Relaxed structures from a DFT study of these cases:
- N on O's site near the interface of amorphous HfO2 on amorphous InGaZn4O7
- N on O's site with added H near the interface of amorphous HfO2 on amorphous InGaZn4O7

They can include metastable forms and reference structures, such as a clean host or a free molecule. Learned potentials proposed many of the starting structures, and made any amorphous part.

A periodic cell (Ga11HHf40In11NO156Zn44, charge +3, net moment 1 μB), relaxed in r2SCAN:
264
Lattice="11 0 0 0 11 0 0 0 26.5684" pbc="T T T"
O 4.415 8.587 0.103
O 10.979 7.152 0.615
O 2.937 6.428 0.684
In 1.514 2.533 0.783
O 6.792 8.958 0.923
O 9.697 9.55 0.87
Zn 0.171 10.8 0.984
Zn 7.34 7.088 1.093
O 6.221 5.506 1.309
Zn 2.858 8.366 1.34
O 1.233 4.474 1.417
Zn 5.792 1.839 1.484
O 1.854 9.95 1.526
O 5.188 10.985 1.508
In 7.952 10.562 1.572
O 10.819 1.585 1.947
Zn 4.441 5.857 1.939
Zn 3.34 0.049 2.135
Zn 10.128 8.067 2.146
O 7.705 1.477 2.323
O 2.611 1.872 2.453
Zn 5.535 9.169 2.473
O 5.199 3.354 2.554
O 8.851 4.063 2.667
Zn 6.874 4.266 2.689
Ga 9.266 2.303 2.786
O 8.493 7.192 2.754
O 4.324 7.713 2.77
Zn 1.596 5.505 2.885
Zn 0.949 1.651 3.565
O 7.083 9.93 3.592
O 3.353 5.396 3.715
In 3.677 3.122 3.872
O 0.221 6.219 3.99
O 10.269 9.062 3.954
O 4.042 10.429 3.957
In 8.978 5.607 4.09
Zn 8.181 8.562 4.327
Ga 3.755 7.141 4.443
Zn 5.812 0.119 4.475
O 9.928 1.776 4.514
O 7.012 4.8 4.613
O 2.214 8.24 4.588
Ga 0.423 7.878 4.829
O 1.284 0.223 4.934
O 1.764 3.031 4.909
Zn 10.18 10.833 4.903
O 5.083 1.945 5.021
Ga 2.716 9.986 5.104
Zn 6.385 3.263 5.508
Zn 0.84 4.753 5.49
O 8.15 7.119 5.582
O 4.937 7.352 5.805
O 9.888 4.787 5.871
Zn 9.489 2.896 6.143
Zn 6.407 6.068 6.056
Ga 1.397 1.627 6.273
O 9.047 10.408 6.41
O 6.03 10.754 6.51
O 10.996 7.888 6.596
Zn 4.698 1.233 6.802
O 7.71 2.333 6.833
O 5.286 4.456 6.85
O 1.923 5.678 6.759
Zn 5.1 8.956 6.936
O 3.211 9.698 6.858
Ga 7.689 0.419 7.088
O 0.225 2.745 7.246
In 9.324 6.519 7.187
O 2.882 1.392 7.321
Zn 3.614 5.124 7.439
O 0.536 0.23 7.492
Zn 10.417 9.514 7.581
O 7.518 5.561 7.992
Zn 1.507 7.308 7.968
Zn 0.834 4.391 8.255
Ga 2.292 10.634 8.29
In 6.523 3.667 8.446
O 5.225 2.023 8.551
O 10.817 5.974 8.608
O 5.952 8.39 8.65
O 9.192 8.16 8.843
Ga 0.223 1.522 8.86
O 1.141 9.14 8.888
O 7.731 0.212 8.953
O 2.62 4.16 8.984
O 3.209 7.021 9.028
Zn 3.274 2.353 9.187
O 3.863 10.492 9.437
Zn 5.581 0.437 9.521
O 10.459 3.184 9.533
H 9.279 0.286 9.63
In 6.593 6.492 9.636
Zn 4.192 8.557 9.689
O 1.779 1.078 9.767
In 7.539 9.293 9.889
O 10.177 0.383 10.046
O 5.245 4.93 9.975
Ga 10.001 6.815 10.013
O 7.223 3.198 10.48
In 3.186 5.537 10.497
In 0.095 9.407 10.678
O 8.504 6.083 10.815
Zn 7.675 1.419 10.893
N 10.281 3.307 10.865
O 3.875 2.22 11.143
O 0.369 7.276 11.149
O 6.54 7.894 11.193
O 6.473 10.916 11.192
Zn 5.437 3.475 11.389
O 9.087 9.04 11.376
In 3.292 0.115 11.49
Zn 8.673 4.255 11.461
O 4.075 9.057 11.66
Zn 10.614 1.71 11.873
O 1.529 10.033 12.024
O 1.939 4.734 12.073
Zn 2.378 2.852 12.219
Zn 2.408 8.194 12.213
O 3.9 6.529 12.252
Zn 8.252 7.346 12.418
O 8.823 1.277 12.476
Ga 5.192 7.838 12.616
Zn 0.483 5.895 12.742
Zn 8.754 10.335 12.707
Zn 6.115 0.03 13.145
O 1.045 1.649 13.069
O 5.136 4.024 13.22
O 4.23 0.506 13.401
O 8.311 4.115 13.395
Zn 3.439 5.105 13.598
O 6.62 7.022 13.557
O 9.712 6.595 13.652
O 1.53 7.373 13.663
Zn 6.579 5.042 13.892
Zn 0.986 10.818 13.881
O 6.581 1.812 13.962
O 7.349 9.818 14.039
O 10.226 9.904 13.952
Ga 8.324 2.353 14.066
O 2.94 3.036 14.2
Zn 10.771 8.094 14.359
O 4.585 8.357 14.521
O 10.922 4.205 14.582
Hf 4.804 2.339 14.717
Hf 1.13 2.688 15.008
O 2.181 9.788 15.019
Zn 4.085 10.286 14.972
O 9.452 1.458 15.225
Hf 9.328 5.22 15.236
O 3.095 5.754 15.426
Hf 2.588 7.71 15.409
Hf 8.83 10.253 15.506
O 7.295 5.796 15.611
Hf 6.525 7.742 15.568
O 0.987 0.915 15.805
O 8.254 3.623 16.037
O 8.459 8.279 16.022
O 4.75 0.796 16.111
O 5.083 3.801 16.054
O 0.69 7.695 16.11
O 7.594 0.438 16.557
O 10.367 9.83 16.696
O 1.933 3.338 16.762
O 5.385 6.619 16.947
O 5.867 9.159 16.921
O 9.777 5.933 17.039
Hf 1.393 10.298 17.009
O 2.981 8.798 17.149
Hf 8.841 2.04 17.224
Hf 3.409 4.707 17.171
Hf 6.666 4.661 17.351
Hf 10.262 7.867 17.549
Hf 5.892 0.114 17.684
O 10.283 3.452 18.03
O 2.09 0.696 18.205
Hf 4.523 7.963 18.189
O 10.262 0.932 18.273
O 7.329 2.89 18.274
O 3.022 6.31 18.366
Hf 0.984 2.294 18.476
O 4.952 4.33 18.492
O 7.706 5.803 18.693
O 0.583 9.19 18.688
O 8.839 8.632 18.888
O 7.542 0.313 19.007
O 4.792 9.909 18.978
Hf 9.589 5.073 19.144
O 0.189 6.609 19.126
O 5.182 1.53 19.215
O 2.354 3.854 19.161
Hf 9.366 10.59 19.59
O 5.654 7.418 19.829
Hf 4.241 3.279 20.076
Hf 1.82 5.665 20.104
Hf 7.247 2.008 20.324
Hf 7.698 7.675 20.267
O 8.679 3.625 20.368
O 0.654 2.038 20.472
Hf 1.2 8.901 20.532
Hf 4.435 0.025 20.576
O 2.728 7.54 20.724
O 2.478 10.402 20.666
O 9.018 1.132 20.837
O 10.952 4.667 20.756
O 8.982 6.37 20.915
O 10.894 10.387 21.048
O 5.945 3.459 21.088
O 3.406 1.742 21.16
O 3.543 4.939 21.23
O 8.379 9.504 21.261
O 6.223 0.54 21.45
Hf 10.038 2.752 21.562
Hf 4.729 7.374 21.692
Hf 1.636 0.864 21.854
O 4.78 9.444 21.861
O 10.988 7.921 22.043
O 6.763 7.955 22.15
O 1.409 5.858 22.352
Hf 10.202 5.889 22.462
O 7.873 2.54 22.655
O 5.755 5.883 22.664
Hf 6.662 10.004 22.687
O 1.68 3.077 22.846
Hf 9.964 9.869 22.871
O 10.864 1.129 22.965
Hf 6.545 4.064 22.971
O 1.554 9.652 22.984
Hf 2.887 4.526 23.141
O 10.305 3.93 23.218
O 8.293 5.48 23.442
O 3.628 7.369 23.4
Hf 1.582 7.637 23.464
O 8.333 10.882 23.532
O 4.622 3.446 23.605
O 2.511 0.889 23.736
O 8.895 8.256 23.78
Hf 7.142 7.075 24.101
O 5.742 0.594 24.236
Hf 0.476 2.462 24.499
O 10.987 6.714 24.534
O 6.125 8.9 24.488
Hf 7.767 1.484 24.631
Hf 4.104 1.839 24.844
O 2.468 5.673 24.813
O 10.781 9.723 24.791
Zn 9.114 4.147 24.903
O 7.179 3.552 24.961
Hf 1.869 10.401 24.966
O 9.54 2.085 25.142
O 5.636 6.107 25.268
O 2.137 8.383 25.304
O 2.381 2.94 25.466
Hf 3.938 7.117 25.462
O 10.962 4.123 25.728
Hf 9.866 8.121 25.656
O 3.674 0.007 25.8
O 8.218 7.008 25.915
O 0.874 0.89 26.022
Hf 5.584 10.17 26.041
O 7.307 0.359 26.281
Zn 5.933 4.377 26.255
Hf 1.053 5.68 26.322
O 5.083 2.609 26.396

A periodic cell (Ga11HHf40In11NO156Zn44, charge +3, net moment 1 μB), relaxed in r2SCAN:
264
Lattice="11 0 0 0 11 0 0 0 26.5684" pbc="T T T"
O 4.442 8.602 0.032
O 2.99 6.441 0.59
O 10.983 7.127 0.583
In 1.479 2.566 0.815
O 6.799 8.963 0.873
O 9.706 9.499 0.912
Zn 0.092 10.836 0.992
Zn 7.318 7.089 1.073
O 1.88 10.005 1.144
Zn 2.844 8.373 1.247
O 6.154 5.533 1.312
Zn 5.853 1.784 1.442
O 1.325 4.514 1.448
O 5.17 10.957 1.507
In 7.969 10.52 1.586
Zn 4.375 5.934 1.928
Zn 3.298 0.04 2.05
O 10.81 1.585 1.999
Zn 10.133 7.932 2.185
O 7.726 1.437 2.322
O 2.576 1.821 2.443
Zn 5.538 9.142 2.41
O 5.285 3.238 2.575
O 8.836 4.085 2.622
Zn 6.861 4.285 2.649
O 4.208 7.823 2.722
Ga 9.246 2.326 2.768
O 8.387 7.242 2.757
Zn 1.433 5.186 3.196
O 3.387 5.46 3.64
O 6.99 9.939 3.58
Zn 0.927 1.768 3.656
In 3.65 3.173 3.747
O 0.048 6.435 3.73
O 10.206 9.124 3.932
In 8.944 5.657 4.035
O 3.857 10.537 3.951
Zn 5.656 0.138 4.383
O 1.634 3.468 4.415
Ga 3.634 7.188 4.389
Zn 8.138 8.65 4.424
O 9.863 1.808 4.524
O 6.999 4.773 4.584
O 2.122 8.318 4.577
Ga 0.342 7.91 4.806
Zn 10.033 10.873 4.782
O 1.164 0.282 5.082
O 4.919 1.996 5.057
Ga 2.632 10.026 5.16
Zn 6.291 3.263 5.461
O 8.052 7.126 5.608
O 4.878 7.388 5.705
Zn 0.836 4.635 5.785
O 9.849 4.865 5.803
Zn 6.317 6.099 5.884
Zn 9.415 2.97 6.1
O 8.839 10.236 6.192
O 5.874 10.745 6.4
Ga 1.062 1.41 6.567
O 2.029 5.888 6.603
O 10.931 7.903 6.59
Zn 4.545 1.206 6.785
O 7.656 2.287 6.769
Ga 7.575 0.354 6.896
O 5.307 4.524 6.859
Zn 5.093 8.917 6.895
O 3.156 9.611 6.898
O 0.323 3.023 6.967
In 9.283 6.477 7.157
Zn 3.584 5.129 7.322
O 2.693 1.209 7.405
Zn 10.223 9.501 7.526
O 10.854 0.447 7.641
Zn 1.518 7.342 7.92
O 7.641 5.394 8.108
In 6.507 3.598 8.415
Ga 2.437 10.511 8.424
O 5.136 1.995 8.515
Zn 0.748 4.26 8.486
O 10.826 5.923 8.581
O 5.971 8.284 8.573
O 7.546 0.05 8.73
O 9.168 8.104 8.818
O 1.04 9.268 8.848
O 2.62 4.145 8.922
O 3.15 7.086 9.137
Zn 3.227 2.325 9.206
Ga 0.084 1.203 9.278
O 3.981 10.443 9.509
Zn 5.65 0.472 9.569
O 10.5 3.015 9.565
In 6.62 6.4 9.61
O 1.802 0.913 9.828
Zn 4.34 8.492 9.779
In 7.536 9.215 9.839
O 5.303 4.807 10.015
Ga 9.987 6.758 9.985
Zn 8.149 1.178 10.228
O 10.003 0.375 10.524
O 7.319 2.93 10.459
In 3.243 5.497 10.474
In 0.051 9.37 10.745
O 8.511 6.023 10.842
N 10.265 3.263 10.901
O 3.865 2.174 11.136
O 0.344 7.251 11.118
O 6.447 7.841 11.109
O 6.752 10.979 11.182
Zn 5.519 3.321 11.397
O 9.034 8.899 11.382
In 3.292 0.082 11.542
Zn 8.607 4.183 11.467
O 4.135 9.077 11.738
Zn 10.557 1.715 12.031
O 1.943 4.715 12.023
O 1.553 9.959 12.042
O 3.914 6.515 12.247
Zn 2.47 8.162 12.239
H 8.015 1.69 12.316
Zn 2.408 2.847 12.255
Zn 8.299 7.28 12.426
Ga 5.221 7.812 12.64
Zn 8.658 10.266 12.631
Zn 0.514 5.912 12.714
O 8.781 1.325 12.789
Zn 6.162 0.098 13.108
O 1.075 1.628 13.083
O 5.146 3.989 13.195
O 4.276 0.511 13.412
O 8.299 4.114 13.422
O 6.674 7.021 13.538
Zn 3.46 5.092 13.59
O 9.764 6.59 13.674
O 1.546 7.353 13.67
Zn 6.568 5.038 13.891
O 10.204 9.931 13.869
Zn 1.015 10.779 13.894
O 6.596 1.852 14.04
O 7.336 9.831 14.046
O 2.932 3.05 14.214
Ga 8.286 2.482 14.44
Zn 10.795 8.129 14.359
O 4.619 8.315 14.541
O 10.883 4.159 14.601
Hf 4.794 2.341 14.753
Hf 1.115 2.664 15.033
O 2.216 9.728 15.009
Zn 4.122 10.249 14.966
Hf 9.345 5.251 15.245
O 9.556 1.478 15.383
O 3.125 5.729 15.418
Hf 2.578 7.675 15.449
Hf 8.861 10.291 15.474
O 7.311 5.791 15.612
Hf 6.549 7.759 15.568
O 1.09 0.858 15.754
O 8.487 8.299 16.003
O 4.735 0.785 16.127
O 8.252 3.582 16.065
O 5.106 3.799 16.075
O 0.683 7.629 16.109
O 7.574 0.469 16.484
O 10.421 9.808 16.615
O 1.925 3.325 16.765
O 5.883 9.179 16.906
O 5.429 6.641 16.962
Hf 1.428 10.309 17.027
O 9.764 5.921 17.063
Hf 3.416 4.691 17.178
O 2.978 8.809 17.175
Hf 8.848 1.977 17.388
Hf 6.677 4.718 17.399
Hf 10.253 7.883 17.543
Hf 5.915 0.145 17.668
O 10.289 3.423 18.107
O 2.144 0.71 18.205
Hf 4.546 7.983 18.192
O 10.364 0.887 18.274
O 3.03 6.321 18.311
O 7.396 3.034 18.364
Hf 1.025 2.296 18.513
O 4.967 4.362 18.505
O 7.727 5.888 18.737
O 0.536 9.234 18.699
O 7.693 0.509 18.893
O 8.825 8.69 18.854
O 4.849 9.929 18.971
O 2.396 3.865 19.143
O 0.206 6.639 19.116
O 5.219 1.553 19.201
Hf 9.608 5.088 19.182
Hf 9.429 10.597 19.638
O 5.672 7.439 19.815
Hf 4.269 3.283 20.089
Hf 1.848 5.684 20.092
Hf 7.726 7.678 20.242
Hf 7.302 2.079 20.387
O 0.743 2.03 20.495
O 8.72 3.698 20.473
Hf 1.226 8.908 20.519
Hf 4.474 0.04 20.573
O 0.02 4.671 20.733
O 2.775 7.564 20.657
O 2.517 10.396 20.686
O 9.091 1.193 20.827
O 9.049 6.42 20.914
O 5.957 3.502 21.1
O 10.949 10.414 21.073
O 3.46 1.738 21.206
O 3.554 4.95 21.209
O 8.422 9.544 21.24
O 6.294 0.531 21.389
Hf 10.15 2.783 21.57
Hf 4.761 7.411 21.681
Hf 1.682 0.835 21.921
O 4.822 9.477 21.86
O 0.031 7.968 22.038
O 6.806 7.978 22.117
O 1.437 5.902 22.32
Hf 10.227 5.923 22.493
O 5.769 5.918 22.638
O 7.817 2.526 22.659
Hf 6.721 10.023 22.67
O 1.694 3.095 22.844
Hf 10.028 9.889 22.915
O 10.877 1.163 22.958
Hf 6.563 4.1 22.999
Hf 2.898 4.552 23.122
O 1.552 9.71 23.054
O 10.333 3.969 23.223
O 8.307 5.494 23.428
O 3.64 7.42 23.37
Hf 1.599 7.671 23.479
O 8.375 10.896 23.539
O 4.635 3.484 23.613
O 2.437 0.932 23.842
O 8.937 8.264 23.764
Hf 7.178 7.098 24.084
O 5.771 0.611 24.21
Hf 0.523 2.46 24.518
O 10.992 6.721 24.499
O 6.171 8.918 24.455
Hf 7.778 1.504 24.629
O 2.475 5.698 24.765
Hf 4.109 1.878 24.854
Zn 9.158 4.152 24.924
O 10.782 9.748 24.852
O 7.216 3.581 24.976
O 9.56 2.106 25.117
Hf 1.884 10.406 25.126
O 5.677 6.103 25.23
O 2.135 8.362 25.32
Hf 3.978 7.118 25.417
O 2.418 2.973 25.507
Hf 9.886 8.114 25.674
O 3.731 0.045 25.793
O 0.005 4.119 25.754
O 8.226 7.013 25.906
Hf 5.618 10.185 26.009
O 0.842 0.948 26.055
O 7.323 0.383 26.296
Zn 5.941 4.391 26.26
O 5.127 2.611 26.387
Hf 1.118 5.679 26.358

A periodic cell (Ga11HHf40In11NO156Zn44, charge +4, net moment 2 μB), relaxed in r2SCAN:
264
Lattice="11 0 0 0 11 0 0 0 26.5684" pbc="T T T"
O 4.421 8.586 0.122
O 10.978 7.157 0.602
O 2.931 6.426 0.712
In 1.456 2.547 0.799
O 9.682 9.556 0.842
O 6.8 8.967 0.899
Zn 0.151 10.801 0.98
Zn 7.34 7.093 1.07
O 6.221 5.518 1.287
Zn 2.848 8.366 1.334
O 1.189 4.49 1.434
Zn 5.765 1.851 1.489
O 1.852 9.96 1.476
O 5.169 10.991 1.514
In 7.942 10.577 1.566
O 10.787 1.574 1.963
Zn 4.446 5.841 1.953
Zn 3.315 0.06 2.135
Zn 10.116 8.077 2.121
O 7.681 1.487 2.341
Zn 5.527 9.148 2.424
O 2.572 1.889 2.475
O 5.152 3.4 2.521
O 8.843 4.072 2.64
Zn 6.862 4.267 2.655
O 8.486 7.206 2.734
Ga 9.245 2.315 2.791
Zn 1.61 5.579 2.84
O 4.322 7.705 2.788
Zn 0.927 1.654 3.578
O 7.06 9.93 3.563
O 3.322 5.408 3.751
In 3.644 3.144 3.862
O 10.253 9.083 3.928
O 0.215 6.248 3.978
O 3.971 10.436 3.954
In 8.961 5.619 4.058
Zn 8.157 8.573 4.308
Zn 5.75 0.104 4.414
O 9.918 1.805 4.534
Ga 3.738 7.166 4.46
O 7.007 4.8 4.576
O 2.189 8.256 4.616
Ga 0.392 7.907 4.822
Zn 10.145 10.854 4.858
O 1.242 0.244 4.957
O 5.044 1.948 4.971
O 1.708 3.063 4.962
Ga 2.675 10.01 5.132
Zn 6.391 3.237 5.439
Zn 0.818 4.824 5.421
O 8.126 7.122 5.554
O 9.883 4.802 5.849
O 4.892 7.339 5.856
Zn 6.389 6.06 6.016
Zn 9.436 2.94 6.138
Ga 1.327 1.688 6.289
O 8.999 10.367 6.355
O 5.942 10.73 6.428
O 10.949 7.916 6.598
O 5.27 4.417 6.746
O 1.917 5.728 6.734
Zn 4.658 1.261 6.757
O 7.678 2.307 6.754
O 3.139 9.697 6.898
Ga 7.617 0.394 6.979
Zn 5.054 8.955 6.979
Zn 3.589 5.003 7.236
In 9.277 6.518 7.168
O 2.834 1.414 7.302
O 0.167 2.853 7.427
O 0.455 0.328 7.459
Zn 10.444 9.613 7.477
O 7.487 5.502 7.926
Zn 1.477 7.374 7.956
Zn 0.951 4.534 8.192
Ga 2.264 10.703 8.303
In 6.45 3.697 8.422
O 5.159 2.062 8.503
O 10.795 6.003 8.588
O 5.881 8.376 8.746
O 7.502 0.176 8.795
Ga 0.192 1.591 8.834
O 0.987 9.235 8.824
O 2.725 4.226 8.919
O 8.845 7.837 8.953
Zn 3.244 2.375 9.183
O 2.935 7.227 9.287
Zn 5.579 0.453 9.443
O 3.824 10.532 9.461
In 6.749 6.549 9.623
O 1.714 1.094 9.729
Zn 4.178 8.605 9.758
In 7.568 9.367 9.86
O 5.329 5.007 9.972
Ga 9.876 6.645 10.03
O 9.872 1.224 10.058
O 0.005 3.663 10.094
H 9.765 0.205 10.217
O 7.203 3.133 10.426
In 3.287 5.581 10.479
Zn 7.864 1.353 10.615
In 0.393 9.146 10.788
O 9.453 9.906 10.805
O 8.45 5.839 10.882
O 3.89 2.225 11.114
O 6.527 10.993 11.136
N 10.511 3.75 11.232
O 0.054 7.17 11.304
O 6.905 7.944 11.32
Zn 5.465 3.462 11.368
In 3.437 0.139 11.528
Zn 8.471 4.055 11.591
O 4.338 9.133 11.711
Zn 10.557 1.775 11.947
O 2.103 4.775 12.088
O 1.748 9.969 12.073
Zn 2.45 2.878 12.24
O 4.064 6.598 12.226
O 8.786 1.409 12.503
Zn 2.756 8.228 12.471
Zn 8.253 7.006 12.551
Ga 5.406 7.873 12.631
Zn 8.845 10.372 12.557
Zn 0.536 5.767 12.857
O 1.073 1.67 12.988
Zn 6.215 0.113 13.068
O 5.144 3.97 13.206
O 4.299 0.507 13.44
O 8.298 4.11 13.506
Zn 3.543 5.162 13.563
O 6.622 6.897 13.652
O 1.595 7.333 13.656
O 9.7 6.57 13.764
O 10.286 9.855 13.794
O 7.478 9.844 13.854
Zn 1.045 10.8 13.871
O 6.603 1.801 14.07
Zn 6.53 4.923 14.071
Ga 8.341 2.337 14.174
O 2.957 2.996 14.221
Zn 10.831 8.075 14.32
O 10.989 4.259 14.506
O 4.657 8.341 14.538
Hf 4.808 2.284 14.757
Hf 1.152 2.688 14.985
O 2.22 9.691 15.024
Zn 4.135 10.229 14.975
O 9.52 1.398 15.264
Hf 9.361 5.168 15.317
O 3.156 5.72 15.397
Hf 8.855 10.229 15.393
Hf 2.542 7.646 15.512
Hf 6.499 7.67 15.641
O 1.097 0.863 15.673
O 7.338 5.744 15.717
O 8.427 8.295 16.025
O 8.319 3.532 16.057
O 5.131 3.788 16.055
O 0.659 7.509 16.091
O 4.742 0.753 16.151
O 7.593 0.356 16.48
O 10.454 9.748 16.504
O 1.895 3.344 16.749
O 5.835 9.118 16.936
O 5.367 6.581 16.997
Hf 1.409 10.342 17.004
Hf 3.427 4.67 17.149
O 9.774 5.908 17.13
O 2.912 8.794 17.234
Hf 8.829 1.931 17.285
Hf 6.675 4.633 17.432
Hf 10.229 7.894 17.517
Hf 5.921 0.08 17.68
O 10.259 3.405 18.096
O 2.122 0.75 18.163
O 10.345 0.859 18.199
Hf 4.498 7.947 18.231
O 7.357 2.907 18.318
O 3 6.281 18.288
Hf 0.993 2.318 18.506
O 4.943 4.296 18.504
O 0.433 9.302 18.672
O 7.697 5.807 18.761
O 8.795 8.645 18.845
O 7.66 0.404 18.905
O 4.836 9.885 18.985
O 5.204 1.502 19.215
O 2.375 3.838 19.158
Hf 9.596 5.078 19.188
O 0.247 6.727 19.185
Hf 9.438 10.56 19.584
O 5.664 7.407 19.83
Hf 4.244 3.237 20.091
Hf 1.853 5.663 20.087
Hf 7.279 2.005 20.346
Hf 7.709 7.668 20.262
O 8.692 3.65 20.42
Hf 1.177 8.826 20.45
O 0.702 2.006 20.488
O 2.791 7.548 20.617
O 2.474 10.337 20.586
Hf 4.438 10.993 20.568
O 0.003 4.661 20.73
O 9.077 1.133 20.799
O 9.034 6.397 20.917
O 5.947 3.439 21.089
O 10.948 10.365 21.059
O 3.411 1.687 21.183
O 3.573 4.955 21.195
O 8.429 9.498 21.236
O 6.263 0.491 21.398
Hf 10.091 2.743 21.558
Hf 4.741 7.38 21.688
Hf 1.647 0.76 21.85
O 4.762 9.446 21.886
O 0.013 7.963 22.055
O 6.771 7.976 22.138
O 1.437 5.914 22.327
Hf 10.234 5.892 22.473
O 7.862 2.502 22.637
O 5.778 5.885 22.646
Hf 6.645 10.015 22.711
Hf 9.947 9.863 22.849
O 10.879 1.139 22.933
O 1.732 3.172 22.884
Hf 6.574 4.062 22.961
O 1.674 9.686 22.998
Hf 2.946 4.605 23.132
O 10.331 3.937 23.201
O 8.311 5.476 23.427
O 3.619 7.316 23.385
Hf 1.585 7.681 23.477
O 8.333 10.87 23.531
O 4.647 3.463 23.609
O 2.419 0.962 23.781
O 8.895 8.249 23.766
Hf 7.149 7.065 24.083
O 5.75 0.57 24.203
Hf 0.549 2.445 24.474
O 10.992 6.704 24.522
O 6.105 8.877 24.491
Hf 7.785 1.489 24.626
O 10.816 9.684 24.745
Hf 4.1 1.867 24.841
O 2.485 5.666 24.844
O 7.211 3.555 24.945
Zn 9.154 4.119 24.889
Hf 1.883 10.409 25
O 9.572 2.072 25.092
O 5.637 6.101 25.25
O 2.159 8.379 25.318
O 2.417 2.922 25.538
Hf 3.945 7.116 25.47
Hf 9.864 8.117 25.642
O 10.998 4.092 25.723
O 3.696 0.011 25.771
O 8.22 7.001 25.898
O 0.861 0.885 26.036
Hf 5.591 10.171 26.028
Zn 5.953 4.379 26.233
O 7.303 0.369 26.276
Hf 1.053 5.673 26.319
O 5.133 2.597 26.369
